Relaxed surfaces of Pd4Cu5Ge (P-1)

Miller indices refer to the conventional cell with roughly a = 4.5 Å, b = 5.3 Å, c = 6.2 Å, alpha = 76.1°, beta = 74.3°, gamma = 79.2°. A slab's termination, or an adsorbate's site, needn't be the most stable one. Unless it was free, the lattice is the bulk crystal's, which may come from another functional.

A (122) slab (20 Cu, 4 Ge and 16 Pd atoms), relaxed in r2SCAN:
40
Lattice="7.0314 0 0 -3.2702 8.6566 0 0 0 20.8769" pbc="T T F"
Ge 4.792 5.421 7.127
Cu 5.266 0.04 7.188
Cu 0.493 1.92 7.224
Cu 2.477 3.504 7.199
Pd 0.06 4.533 7.25
Cu -0.043 7.135 7.246
Pd -2.488 7.95 7.197
Cu 2.879 0.962 7.295
Pd 4.999 2.625 7.26
Pd 2.41 6.093 7.277
Pd 4.012 4.25 9.243
Pd 6.627 0.743 9.322
Cu -1.209 8.389 9.345
Ge 4.292 1.566 9.357
Pd 1.917 2.326 9.387
Cu -0.549 3.323 9.435
Cu 1.49 4.898 9.368
Cu -0.886 5.868 9.35
Cu 3.781 6.82 9.397
Pd 1.257 7.499 9.419
Cu -1.658 4.57 11.442
Pd 3.567 0.394 11.458
Cu 1.044 1.072 11.48
Cu 5.711 2.024 11.527
Cu 3.335 2.995 11.509
Pd 2.908 5.566 11.49
Ge 0.533 6.327 11.52
Cu 2.764 8.16 11.532
Pd 0.813 3.643 11.634
Pd -1.803 7.15 11.555
Cu 4.867 0.757 13.631
Pd 2.414 1.799 13.599
Pd 4.765 3.359 13.627
Pd -0.175 5.268 13.617
Cu 1.945 6.93 13.582
Ge 0.032 2.471 13.75
Cu 2.347 4.389 13.678
Cu 4.332 5.973 13.652
Cu -0.442 7.852 13.689
Pd -2.99 8.599 13.68

A (122) slab with H added as an adsorbate (20 Cu, 4 Ge, 1 H and 16 Pd atoms), relaxed in r2SCAN with the first 20 atoms held:
41
Lattice="7.0314 0 0 -3.2702 8.6566 0 0 0 20.8769" pbc="T T F"
Cu 5.266 0.04 5.938
Cu 2.477 3.504 5.949
Ge 4.792 5.421 5.877
Pd -2.488 7.95 5.947
Cu 2.879 0.962 6.045
Cu 0.493 1.92 5.974
Pd 4.999 2.625 6.01
Pd 0.06 4.533 6
Pd 2.41 6.093 6.027
Cu -0.043 7.135 5.996
Pd 4.012 4.25 7.993
Pd 6.627 0.743 8.072
Ge 4.292 1.566 8.107
Pd 1.917 2.326 8.137
Cu 1.49 4.898 8.118
Cu -0.886 5.868 8.1
Cu 3.781 6.82 8.147
Cu -1.209 8.389 8.095
Cu -0.549 3.323 8.185
Pd 1.257 7.499 8.169
Pd 3.551 0.411 10.214
Cu 1.032 1.104 10.23
Cu -1.675 4.608 10.189
Ge 0.503 6.32 10.232
Cu 5.693 2.054 10.271
Cu 3.307 3.02 10.259
Pd 2.886 5.6 10.251
Pd -1.818 7.183 10.311
Cu 2.741 8.182 10.299
Pd 0.783 3.681 10.387
Pd 2.392 1.842 12.344
Pd 0.259 -0.001 12.422
Cu 4.861 0.827 12.374
Pd 4.746 3.411 12.36
Cu 2.339 4.418 12.445
Pd -0.176 5.301 12.409
Cu 4.304 6.019 12.405
Cu 1.924 6.972 12.385
Ge 0.02 2.542 12.526
Cu -0.458 7.902 12.491
H 0.456 6.714 13.332

A (122) slab with H added as an adsorbate (20 Cu, 4 Ge, 1 H and 16 Pd atoms), relaxed in r2SCAN with the first 20 atoms held:
41
Lattice="7.0314 0 0 -3.2702 8.6566 0 0 0 20.8769" pbc="T T F"
Cu 5.266 0.04 5.938
Cu 2.477 3.504 5.949
Ge 4.792 5.421 5.877
Pd -2.488 7.95 5.947
Cu 2.879 0.962 6.045
Cu 0.493 1.92 5.974
Pd 4.999 2.625 6.01
Pd 0.06 4.533 6
Pd 2.41 6.093 6.027
Cu -0.043 7.135 5.996
Pd 4.012 4.25 7.993
Pd 6.627 0.743 8.072
Ge 4.292 1.566 8.107
Pd 1.917 2.326 8.137
Cu 1.49 4.898 8.118
Cu -0.886 5.868 8.1
Cu 3.781 6.82 8.147
Cu -1.209 8.389 8.095
Cu -0.549 3.323 8.185
Pd 1.257 7.499 8.169
Pd 3.543 0.417 10.209
Cu 1.038 1.108 10.237
Cu -1.686 4.589 10.185
Cu 5.696 2.055 10.275
Cu 3.307 3.012 10.264
Pd 2.885 5.592 10.251
Ge 0.519 6.352 10.263
Pd -1.824 7.168 10.303
Cu 2.743 8.19 10.282
Pd 0.784 3.684 10.382
Cu 1.908 6.986 12.325
Pd 0.25 0.006 12.415
Cu 4.835 0.805 12.387
Pd 2.387 1.851 12.405
Pd 4.73 3.42 12.404
Pd -0.211 5.316 12.35
Cu 4.306 6.051 12.421
Cu -0.49 7.896 12.438
Ge -0.01 2.53 12.511
Cu 2.315 4.454 12.493
H 3.198 3.206 13.346

A (122) slab with H added as an adsorbate (20 Cu, 4 Ge, 1 H and 16 Pd atoms), relaxed in r2SCAN with the first 20 atoms held:
41
Lattice="7.0314 0 0 -3.2702 8.6566 0 0 0 20.8769" pbc="T T F"
Cu 5.266 0.04 5.938
Cu 2.477 3.504 5.949
Ge 4.792 5.421 5.877
Pd -2.488 7.95 5.947
Cu 2.879 0.962 6.045
Cu 0.493 1.92 5.974
Pd 4.999 2.625 6.01
Pd 0.06 4.533 6
Pd 2.41 6.093 6.027
Cu -0.043 7.135 5.996
Pd 4.012 4.25 7.993
Pd 6.627 0.743 8.072
Ge 4.292 1.566 8.107
Pd 1.917 2.326 8.137
Cu 1.49 4.898 8.118
Cu -0.886 5.868 8.1
Cu 3.781 6.82 8.147
Cu -1.209 8.389 8.095
Cu -0.549 3.323 8.185
Pd 1.257 7.499 8.169
Pd 3.551 0.393 10.222
Cu 1.04 1.101 10.225
Cu -1.664 4.589 10.19
Cu 5.702 2.04 10.275
Cu 3.319 3.002 10.256
Pd 2.909 5.583 10.262
Ge 0.51 6.329 10.258
Pd -1.829 7.178 10.284
Cu 2.751 8.177 10.283
Pd 0.801 3.681 10.391
Cu 1.957 6.943 12.323
Pd 0.252 0.011 12.418
Cu 4.84 0.76 12.388
Pd 2.411 1.815 12.352
Pd 4.761 3.356 12.363
Cu 2.369 4.404 12.442
Pd -0.145 5.239 12.421
Cu 4.368 6.006 12.438
Ge 0.049 2.53 12.526
Cu -0.469 7.851 12.478
H -1.11 6.427 13.293

A (122) slab with S added as an adsorbate (20 Cu, 4 Ge, 16 Pd and 1 S atoms), relaxed in r2SCAN with the first 20 atoms held:
41
Lattice="7.0314 0 0 -3.2702 8.6566 0 0 0 20.8769" pbc="T T F"
Cu 5.266 0.04 5.938
Cu 2.477 3.504 5.949
Ge 4.792 5.421 5.877
Pd -2.488 7.95 5.947
Cu 2.879 0.962 6.045
Cu 0.493 1.92 5.974
Pd 4.999 2.625 6.01
Pd 0.06 4.533 6
Pd 2.41 6.093 6.027
Cu -0.043 7.135 5.996
Pd 4.012 4.25 7.993
Pd 6.627 0.743 8.072
Ge 4.292 1.566 8.107
Pd 1.917 2.326 8.137
Cu 1.49 4.898 8.118
Cu -0.886 5.868 8.1
Cu 3.781 6.82 8.147
Cu -1.209 8.389 8.095
Cu -0.549 3.323 8.185
Pd 1.257 7.499 8.169
Pd 3.588 0.395 10.214
Cu 5.711 2.044 10.238
Cu -1.674 4.578 10.201
Pd 2.891 5.568 10.22
Cu 1.048 1.081 10.269
Cu 3.315 2.997 10.26
Ge 0.517 6.331 10.299
Pd -1.8 7.155 10.288
Cu 2.806 8.181 10.319
Pd 0.787 3.68 10.388
Cu 5.019 0.746 12.336
Cu 1.999 6.896 12.318
Pd 2.482 1.78 12.369
Pd 4.795 3.304 12.364
Cu 2.332 4.324 12.406
Cu 4.251 5.869 12.385
Ge 0.079 2.4 12.462
Pd -0.156 5.222 12.47
Cu -0.257 7.909 12.46
Pd -2.866 8.518 12.571
S -1.471 6.778 13.875

A (122) slab with S added as an adsorbate (20 Cu, 4 Ge, 16 Pd and 1 S atoms), relaxed in r2SCAN with the first 20 atoms held:
41
Lattice="7.0314 0 0 -3.2702 8.6566 0 0 0 20.8769" pbc="T T F"
Cu 5.266 0.04 5.938
Cu 2.477 3.504 5.949
Ge 4.792 5.421 5.877
Pd -2.488 7.95 5.947
Cu 2.879 0.962 6.045
Cu 0.493 1.92 5.974
Pd 4.999 2.625 6.01
Pd 0.06 4.533 6
Pd 2.41 6.093 6.027
Cu -0.043 7.135 5.996
Pd 4.012 4.25 7.993
Pd 6.627 0.743 8.072
Ge 4.292 1.566 8.107
Pd 1.917 2.326 8.137
Cu 1.49 4.898 8.118
Cu -0.886 5.868 8.1
Cu 3.781 6.82 8.147
Cu -1.209 8.389 8.095
Cu -0.549 3.323 8.185
Pd 1.257 7.499 8.169
Pd 3.577 0.382 10.237
Cu 1.051 1.074 10.221
Cu 3.336 2.978 10.248
Cu -1.644 4.583 10.17
Ge 0.539 6.323 10.244
Cu 5.706 2.01 10.314
Pd 2.911 5.573 10.26
Pd -1.801 7.161 10.305
Cu 2.76 8.147 10.272
Pd 0.821 3.648 10.37
Pd 4.739 3.426 12.344
Pd 0.213 0.02 12.409
Pd 2.36 1.838 12.36
Cu 2.349 4.385 12.438
Pd -0.157 5.264 12.359
Cu 4.355 6.005 12.408
Cu 2.017 6.866 12.385
Cu 4.822 0.882 12.497
Ge 0.015 2.572 12.518
Cu -0.639 7.827 12.523
S 0.994 7.993 13.957

A (201) slab (20 Cu, 4 Ge and 16 Pd atoms), relaxed in r2SCAN:
40
Lattice="5.2811 0 0 2.182 11.5843 0 0 0 20.9486" pbc="T T F"
Pd 5.317 3.267 7.246
Cu 5.69 7.739 7.175
Cu 1.981 10.091 7.157
Pd 3.89 0.795 7.303
Cu 1.185 0.858 7.255
Cu 2.647 3.172 7.318
Ge 4.098 5.422 7.274
Pd 3.044 7.656 7.295
Cu 1.547 5.464 7.376
Pd 4.555 10.066 7.385
Cu 5.038 1.801 9.335
Pd 5.27 6.387 9.344
Pd 6.676 8.809 9.286
Cu 2.944 11.033 9.33
Pd 2.327 1.687 9.41
Cu 1.23 4.068 9.4
Ge 5.566 11.02 9.406
Pd 3.797 4.075 9.54
Cu 2.579 6.411 9.511
Cu 4.004 8.657 9.475
Pd 4.553 0.327 11.409
Cu 2.672 9.576 11.437
Cu 1.839 0.334 11.548
Pd 0.742 2.715 11.539
Ge 4.966 4.967 11.543
Cu 6.528 7.329 11.474
Cu 3.312 2.601 11.613
Cu 2.306 4.953 11.619
Pd 5.262 9.599 11.604
Pd 3.856 7.178 11.663
Cu 0.422 1.231 13.63
Pd 4.46 3.607 13.646
Pd 5.977 5.92 13.564
Cu 3.704 10.523 13.573
Pd 3.033 1.136 13.703
Cu 1.883 3.544 13.694
Pd 2.207 8.331 13.654
Ge 6.434 10.564 13.675
Cu 3.27 5.896 13.791
Cu 4.842 8.248 13.773

A (201) slab with H added as an adsorbate (40 Cu, 8 Ge, 1 H and 32 Pd atoms), relaxed in r2SCAN with the first 40 atoms held:
81
Lattice="10.5623 0 0 2.182 11.5843 0 0 0 20.9486" pbc="T T F"
Cu 5.69 7.739 5.925
Cu 10.971 7.739 5.925
Cu 1.981 10.091 5.907
Cu 7.262 10.091 5.907
Cu 1.185 0.858 6.005
Cu 6.466 0.858 6.005
Pd 5.317 3.267 5.996
Pd 10.598 3.267 5.996
Ge 4.098 5.422 6.024
Ge 9.379 5.422 6.024
Pd 3.044 7.656 6.045
Pd 8.325 7.656 6.045
Pd 3.89 0.795 6.053
Pd 9.171 0.795 6.053
Cu 2.647 3.172 6.068
Cu 7.928 3.172 6.068
Cu 1.547 5.464 6.126
Cu 6.828 5.464 6.126
Pd 4.555 10.066 6.135
Pd 9.836 10.066 6.135
Pd 6.676 8.809 8.036
Pd 11.957 8.809 8.036
Cu 5.038 1.801 8.085
Cu 10.319 1.801 8.085
Pd 5.27 6.387 8.094
Pd 10.551 6.387 8.094
Cu 2.944 11.033 8.08
Cu 8.226 11.033 8.08
Pd 2.327 1.687 8.16
Pd 7.608 1.687 8.16
Cu 1.23 4.068 8.15
Cu 6.511 4.068 8.15
Cu 4.004 8.657 8.225
Cu 9.285 8.657 8.225
Ge 5.566 11.02 8.156
Ge 10.847 11.02 8.156
Pd 3.797 4.075 8.29
Pd 9.078 4.075 8.29
Cu 2.579 6.411 8.261
Cu 7.86 6.411 8.261
Pd 4.548 0.334 10.159
Pd 9.834 0.327 10.172
Cu 6.527 7.331 10.226
Cu 11.811 7.331 10.224
Cu 2.676 9.586 10.205
Cu 7.947 9.572 10.192
Cu 1.846 0.328 10.291
Cu 7.121 0.331 10.296
Pd 0.74 2.708 10.292
Pd 6.022 2.716 10.287
Ge 4.967 4.971 10.289
Ge 10.251 4.96 10.291
Pd 10.531 9.593 10.33
Cu 3.309 2.596 10.371
Cu 8.597 2.601 10.366
Cu 2.308 4.951 10.367
Cu 7.588 4.951 10.37
Pd 3.857 7.18 10.411
Pd 9.14 7.172 10.417
Pd 5.258 9.607 10.357
Pd 5.98 5.915 12.318
Pd 11.261 5.919 12.315
Cu 9.008 10.516 12.33
Cu 0.428 1.231 12.436
Cu 5.716 1.228 12.376
Cu 1.901 3.555 12.443
Pd 4.478 3.598 12.394
Pd 9.749 3.604 12.403
Pd 2.221 8.327 12.411
Pd 7.504 8.313 12.413
Cu 3.702 10.536 12.386
Ge 11.663 10.532 12.41
Ge 6.483 10.554 12.396
Pd 3.054 1.111 12.496
Pd 8.323 1.141 12.454
Cu 7.176 3.539 12.451
Cu 3.276 5.887 12.539
Cu 8.557 5.886 12.545
Cu 4.854 8.245 12.514
Cu 10.138 8.247 12.52
H 1.663 0.433 13.355

A (201) slab with H added as an adsorbate (40 Cu, 8 Ge, 1 H and 32 Pd atoms), relaxed in r2SCAN with the first 40 atoms held:
81
Lattice="10.5623 0 0 2.182 11.5843 0 0 0 20.9486" pbc="T T F"
Cu 5.69 7.739 5.925
Cu 10.971 7.739 5.925
Cu 1.981 10.091 5.907
Cu 7.262 10.091 5.907
Cu 1.185 0.858 6.005
Cu 6.466 0.858 6.005
Pd 5.317 3.267 5.996
Pd 10.598 3.267 5.996
Ge 4.098 5.422 6.024
Ge 9.379 5.422 6.024
Pd 3.044 7.656 6.045
Pd 8.325 7.656 6.045
Pd 3.89 0.795 6.053
Pd 9.171 0.795 6.053
Cu 2.647 3.172 6.068
Cu 7.928 3.172 6.068
Cu 1.547 5.464 6.126
Cu 6.828 5.464 6.126
Pd 4.555 10.066 6.135
Pd 9.836 10.066 6.135
Pd 6.676 8.809 8.036
Pd 11.957 8.809 8.036
Cu 5.038 1.801 8.085
Cu 10.319 1.801 8.085
Pd 5.27 6.387 8.094
Pd 10.551 6.387 8.094
Cu 2.944 11.033 8.08
Cu 8.226 11.033 8.08
Pd 2.327 1.687 8.16
Pd 7.608 1.687 8.16
Cu 1.23 4.068 8.15
Cu 6.511 4.068 8.15
Cu 4.004 8.657 8.225
Cu 9.285 8.657 8.225
Ge 5.566 11.02 8.156
Ge 10.847 11.02 8.156
Pd 3.797 4.075 8.29
Pd 9.078 4.075 8.29
Cu 2.579 6.411 8.261
Cu 7.86 6.411 8.261
Pd 4.556 0.32 10.165
Pd 9.843 0.328 10.158
Cu 6.53 7.332 10.221
Cu 11.809 7.329 10.224
Cu 2.672 9.571 10.186
Cu 7.956 9.572 10.191
Cu 1.846 0.339 10.303
Cu 7.121 0.337 10.3
Pd 0.743 2.718 10.295
Pd 6.023 2.721 10.297
Ge 4.968 4.97 10.279
Ge 10.25 4.966 10.294
Cu 3.33 2.596 10.364
Cu 8.598 2.598 10.363
Cu 2.309 4.948 10.38
Cu 7.595 4.951 10.37
Pd 3.855 7.176 10.416
Pd 9.138 7.18 10.412
Pd 5.262 9.6 10.35
Pd 10.547 9.6 10.353
Pd 5.982 5.908 12.306
Pd 11.259 5.918 12.314
Cu 3.712 10.523 12.32
Cu 8.985 10.522 12.325
Cu 0.416 1.216 12.386
Cu 5.712 1.223 12.393
Pd 4.461 3.597 12.447
Pd 9.745 3.607 12.402
Pd 2.204 8.333 12.407
Pd 7.486 8.318 12.411
Ge 6.428 10.546 12.434
Ge 11.708 10.566 12.428
Pd 3.042 1.133 12.492
Pd 8.316 1.138 12.455
Cu 1.864 3.536 12.505
Cu 7.171 3.544 12.45
Cu 8.558 5.894 12.546
Cu 4.842 8.241 12.525
Cu 10.122 8.246 12.522
Cu 3.279 5.916 12.556
H 3.159 2.738 13.357

A (201) slab with H added as an adsorbate (40 Cu, 8 Ge, 1 H and 32 Pd atoms), relaxed in r2SCAN with the first 40 atoms held:
81
Lattice="10.5623 0 0 2.182 11.5843 0 0 0 20.9486" pbc="T T F"
Cu 5.69 7.739 5.925
Cu 10.971 7.739 5.925
Cu 1.981 10.091 5.907
Cu 7.262 10.091 5.907
Cu 1.185 0.858 6.005
Cu 6.466 0.858 6.005
Pd 5.317 3.267 5.996
Pd 10.598 3.267 5.996
Ge 4.098 5.422 6.024
Ge 9.379 5.422 6.024
Pd 3.044 7.656 6.045
Pd 8.325 7.656 6.045
Pd 3.89 0.795 6.053
Pd 9.171 0.795 6.053
Cu 2.647 3.172 6.068
Cu 7.928 3.172 6.068
Cu 1.547 5.464 6.126
Cu 6.828 5.464 6.126
Pd 4.555 10.066 6.135
Pd 9.836 10.066 6.135
Pd 6.676 8.809 8.036
Pd 11.957 8.809 8.036
Cu 5.038 1.801 8.085
Cu 10.319 1.801 8.085
Pd 5.27 6.387 8.094
Pd 10.551 6.387 8.094
Cu 2.944 11.033 8.08
Cu 8.226 11.033 8.08
Pd 2.327 1.687 8.16
Pd 7.608 1.687 8.16
Cu 1.23 4.068 8.15
Cu 6.511 4.068 8.15
Cu 4.004 8.657 8.225
Cu 9.285 8.657 8.225
Ge 5.566 11.02 8.156
Ge 10.847 11.02 8.156
Pd 3.797 4.075 8.29
Pd 9.078 4.075 8.29
Cu 2.579 6.411 8.261
Cu 7.86 6.411 8.261
Pd 4.553 0.326 10.156
Pd 9.838 0.328 10.159
Cu 6.519 7.313 10.238
Cu 11.806 7.329 10.223
Cu 2.675 9.572 10.186
Cu 7.956 9.574 10.186
Cu 1.842 0.33 10.295
Cu 7.122 0.335 10.301
Pd 0.75 2.714 10.292
Pd 6.016 2.713 10.288
Ge 4.987 4.976 10.294
Ge 10.257 4.966 10.291
Cu 3.323 2.606 10.371
Cu 8.591 2.603 10.368
Cu 2.319 4.956 10.381
Cu 7.59 4.953 10.379
Pd 3.848 7.177 10.413
Pd 9.133 7.177 10.405
Pd 5.267 9.594 10.353
Pd 10.545 9.601 10.352
Pd 11.28 5.918 12.316
Cu 3.706 10.521 12.323
Cu 8.997 10.515 12.327
Pd 3.048 1.13 12.448
Cu 0.433 1.231 12.386
Cu 5.712 1.219 12.38
Pd 4.475 3.599 12.447
Pd 9.752 3.61 12.398
Pd 5.986 5.917 12.38
Pd 2.206 8.326 12.402
Pd 7.49 8.323 12.402
Ge 6.439 10.556 12.423
Ge 11.719 10.568 12.424
Pd 8.322 1.136 12.455
Cu 1.885 3.53 12.457
Cu 7.174 3.535 12.46
Cu 8.571 5.904 12.543
Cu 10.128 8.236 12.519
Cu 4.849 8.257 12.524
Cu 3.295 5.901 12.616
H 4.675 5.115 13.392

A (201) slab with S added as an adsorbate (40 Cu, 8 Ge, 32 Pd and 1 S atoms), relaxed in r2SCAN with the first 40 atoms held:
81
Lattice="10.5623 0 0 2.182 11.5843 0 0 0 20.9486" pbc="T T F"
Cu 5.69 7.739 5.925
Cu 10.971 7.739 5.925
Cu 1.981 10.091 5.907
Cu 7.262 10.091 5.907
Cu 1.185 0.858 6.005
Cu 6.466 0.858 6.005
Pd 5.317 3.267 5.996
Pd 10.598 3.267 5.996
Ge 4.098 5.422 6.024
Ge 9.379 5.422 6.024
Pd 3.044 7.656 6.045
Pd 8.325 7.656 6.045
Pd 3.89 0.795 6.053
Pd 9.171 0.795 6.053
Cu 2.647 3.172 6.068
Cu 7.928 3.172 6.068
Cu 1.547 5.464 6.126
Cu 6.828 5.464 6.126
Pd 4.555 10.066 6.135
Pd 9.836 10.066 6.135
Pd 6.676 8.809 8.036
Pd 11.957 8.809 8.036
Cu 5.038 1.801 8.085
Cu 10.319 1.801 8.085
Pd 5.27 6.387 8.094
Pd 10.551 6.387 8.094
Cu 2.944 11.033 8.08
Cu 8.226 11.033 8.08
Pd 2.327 1.687 8.16
Pd 7.608 1.687 8.16
Cu 1.23 4.068 8.15
Cu 6.511 4.068 8.15
Cu 4.004 8.657 8.225
Cu 9.285 8.657 8.225
Ge 5.566 11.02 8.156
Ge 10.847 11.02 8.156
Pd 3.797 4.075 8.29
Pd 9.078 4.075 8.29
Cu 2.579 6.411 8.261
Cu 7.86 6.411 8.261
Pd 9.817 0.331 10.147
Pd 4.547 0.338 10.152
Cu 6.534 7.339 10.218
Cu 2.67 9.581 10.172
Cu 7.961 9.583 10.188
Cu 1.825 0.339 10.291
Cu 7.107 0.339 10.298
Pd 0.718 2.706 10.271
Pd 5.973 2.746 10.316
Ge 4.925 4.974 10.33
Ge 10.277 4.984 10.327
Cu 11.804 7.305 10.254
Pd 5.265 9.613 10.339
Cu 3.307 2.612 10.391
Cu 8.558 2.596 10.351
Cu 7.609 4.946 10.375
Cu 2.313 4.953 10.36
Pd 3.86 7.203 10.394
Pd 9.147 7.175 10.404
Pd 10.555 9.592 10.357
Pd 6.061 5.918 12.3
Cu 3.702 10.511 12.313
Cu 9.02 10.506 12.335
Pd 3.039 1.058 12.448
Cu 0.383 1.174 12.369
Cu 5.691 1.224 12.386
Pd 9.683 3.586 12.374
Pd 11.369 5.848 12.409
Pd 7.535 8.316 12.404
Pd 2.213 8.383 12.395
Ge 6.486 10.54 12.413
Ge 11.673 10.572 12.446
Pd 8.288 1.144 12.453
Cu 1.747 3.329 12.472
Cu 7.122 3.532 12.461
Pd 4.414 3.613 12.506
Cu 10.166 8.188 12.514
Cu 4.898 8.275 12.508
Cu 8.632 5.908 12.552
Cu 3.454 6.126 12.616
S 2.635 4.644 13.936

A (201) slab with S added as an adsorbate (40 Cu, 8 Ge, 32 Pd and 1 S atoms), relaxed in r2SCAN with the first 40 atoms held:
81
Lattice="10.5623 0 0 2.182 11.5843 0 0 0 20.9486" pbc="T T F"
Cu 5.69 7.739 5.925
Cu 10.971 7.739 5.925
Cu 1.981 10.091 5.907
Cu 7.262 10.091 5.907
Cu 1.185 0.858 6.005
Cu 6.466 0.858 6.005
Pd 5.317 3.267 5.996
Pd 10.598 3.267 5.996
Ge 4.098 5.422 6.024
Ge 9.379 5.422 6.024
Pd 3.044 7.656 6.045
Pd 8.325 7.656 6.045
Pd 3.89 0.795 6.053
Pd 9.171 0.795 6.053
Cu 2.647 3.172 6.068
Cu 7.928 3.172 6.068
Cu 1.547 5.464 6.126
Cu 6.828 5.464 6.126
Pd 4.555 10.066 6.135
Pd 9.836 10.066 6.135
Pd 6.676 8.809 8.036
Pd 11.957 8.809 8.036
Cu 5.038 1.801 8.085
Cu 10.319 1.801 8.085
Pd 5.27 6.387 8.094
Pd 10.551 6.387 8.094
Cu 2.944 11.033 8.08
Cu 8.226 11.033 8.08
Pd 2.327 1.687 8.16
Pd 7.608 1.687 8.16
Cu 1.23 4.068 8.15
Cu 6.511 4.068 8.15
Cu 4.004 8.657 8.225
Cu 9.285 8.657 8.225
Ge 5.566 11.02 8.156
Ge 10.847 11.02 8.156
Pd 3.797 4.075 8.29
Pd 9.078 4.075 8.29
Cu 2.579 6.411 8.261
Cu 7.86 6.411 8.261
Pd 4.568 0.339 10.145
Pd 9.847 0.31 10.162
Cu 2.67 9.537 10.223
Cu 7.96 9.568 10.194
Cu 1.847 0.337 10.29
Cu 7.139 0.328 10.299
Pd 0.731 2.702 10.276
Pd 6.024 2.71 10.28
Cu 2.28 4.937 10.342
Ge 10.218 4.938 10.287
Ge 4.938 4.953 10.339
Cu 6.539 7.327 10.254
Cu 11.844 7.345 10.272
Pd 5.265 9.619 10.323
Pd 10.552 9.591 10.325
Cu 3.311 2.6 10.367
Cu 8.59 2.594 10.368
Cu 7.537 4.96 10.381
Pd 3.881 7.172 10.417
Pd 9.157 7.163 10.414
Pd 11.204 5.877 12.292
Cu 3.698 10.548 12.31
Cu 9.068 10.496 12.334
Pd 3.072 1.087 12.448
Cu 0.454 1.223 12.383
Cu 5.759 1.185 12.377
Cu 1.88 3.469 12.435
Pd 4.499 3.511 12.422
Cu 7.174 3.511 12.45
Pd 9.747 3.558 12.412
Pd 5.946 5.919 12.405
Pd 7.626 8.305 12.422
Ge 11.752 10.487 12.414
Ge 6.544 10.556 12.371
Pd 8.366 1.094 12.455
Cu 3.158 5.697 12.541
Cu 8.526 5.84 12.519
Cu 10.253 8.246 12.5
Cu 5.022 8.445 12.548
Pd 2.344 8.279 12.557
S 4.23 6.966 13.92

A (02-1) slab (20 Cu, 4 Ge and 16 Pd atoms), relaxed in r2SCAN:
40
Lattice="4.4131 0 0 0.1216 13.7797 0 0 0 20.9322" pbc="T T F"
Cu 0.565 1.382 7.189
Cu 0.584 4.152 7.157
Pd 2.774 8.123 7.234
Pd 2.736 10.953 7.237
Ge 0.58 12.31 7.17
Pd 2.902 13.716 7.248
Cu 2.806 5.466 7.299
Cu 0.555 6.774 7.264
Cu 0.541 9.516 7.286
Pd 2.808 2.787 7.364
Cu 3.311 6.813 9.346
Cu 3.3 9.585 9.321
Cu 1.059 10.922 9.345
Pd 1.006 13.604 9.294
Pd 0.864 2.634 9.396
Ge 3.198 4.015 9.424
Pd 1.104 5.385 9.372
Pd 1.099 8.21 9.442
Cu 3.239 12.241 9.45
Cu 3.103 1.2 9.477
Cu 1.517 1.257 11.482
Pd 3.657 5.288 11.49
Ge 1.557 9.483 11.509
Pd 3.892 10.864 11.537
Cu 1.652 12.298 11.455
Cu 3.696 2.576 11.587
Cu 1.456 3.913 11.611
Cu 1.445 6.685 11.586
Pd 3.651 8.113 11.56
Pd 3.871 13.673 11.638
Cu 4.214 3.982 13.647
Cu 1.95 8.032 13.633
Pd 1.947 10.711 13.569
Pd 2.019 2.545 13.695
Pd 1.982 5.375 13.698
Cu 4.2 6.724 13.668
Cu 4.19 12.116 13.743
Pd 1.975 13.562 13.684
Ge 4.175 1.188 13.762
Cu 4.172 9.346 13.776

A (02-1) slab with H added as an adsorbate (40 Cu, 8 Ge, 1 H and 32 Pd atoms), relaxed in r2SCAN with the first 40 atoms held:
81
Lattice="8.8263 0 0 0.1216 13.7797 0 0 0 20.9322" pbc="T T F"
Cu 0.565 1.382 5.939
Cu 4.979 1.382 5.939
Cu 0.584 4.152 5.907
Cu 4.997 4.152 5.907
Ge 0.58 12.31 5.92
Ge 4.993 12.31 5.92
Cu 2.806 5.466 6.049
Cu 7.219 5.466 6.049
Cu 0.555 6.774 6.014
Cu 4.968 6.774 6.014
Pd 2.774 8.123 5.984
Pd 7.187 8.123 5.984
Cu 0.541 9.516 6.036
Cu 4.954 9.516 6.036
Pd 2.736 10.953 5.987
Pd 7.149 10.953 5.987
Pd 2.902 13.716 5.998
Pd 7.315 13.716 5.998
Pd 2.808 2.787 6.114
Pd 7.221 2.787 6.114
Pd 1.006 13.604 8.044
Pd 5.419 13.604 8.044
Pd 0.864 2.634 8.146
Pd 5.277 2.634 8.146
Pd 1.104 5.385 8.122
Pd 5.517 5.385 8.122
Cu 3.311 6.813 8.096
Cu 7.724 6.813 8.096
Cu 3.3 9.585 8.071
Cu 7.713 9.585 8.071
Cu 1.059 10.922 8.095
Cu 5.473 10.922 8.095
Cu 3.103 1.2 8.227
Cu 7.516 1.2 8.227
Ge 3.198 4.015 8.174
Ge 7.611 4.015 8.174
Pd 1.099 8.21 8.192
Pd 5.512 8.21 8.192
Cu 3.239 12.241 8.2
Cu 7.652 12.241 8.2
Cu 1.513 1.251 10.23
Cu 5.927 1.253 10.233
Pd 3.66 5.285 10.241
Pd 8.071 5.292 10.242
Cu 1.651 12.296 10.204
Cu 6.064 12.298 10.201
Cu 3.693 2.572 10.335
Cu 8.107 2.576 10.337
Cu 1.46 6.67 10.323
Cu 5.861 6.692 10.331
Pd 3.644 8.113 10.314
Pd 8.081 8.106 10.321
Ge 1.548 9.463 10.272
Ge 5.978 9.484 10.251
Pd 3.894 10.863 10.281
Pd 8.301 10.863 10.278
Cu 1.457 3.915 10.358
Cu 5.873 3.908 10.359
Pd 3.867 13.67 10.388
Pd 8.281 13.67 10.388
Pd 1.944 10.714 12.312
Pd 6.343 10.721 12.311
Pd 2.009 2.544 12.437
Pd 6.418 2.541 12.449
Cu 4.203 3.971 12.387
Cu 8.616 3.961 12.392
Pd 6.383 5.369 12.433
Cu 4.205 6.723 12.415
Cu 1.936 8.032 12.421
Cu 6.353 8.034 12.368
Pd 1.966 13.563 12.435
Pd 6.379 13.56 12.434
Ge 4.168 1.184 12.511
Ge 8.576 1.183 12.512
Pd 1.978 5.367 12.48
Cu 8.594 6.727 12.462
Cu 4.162 9.356 12.519
Cu 8.557 9.395 12.523
Cu 4.176 12.118 12.488
Cu 8.594 12.113 12.483
H 1.251 6.722 13.367
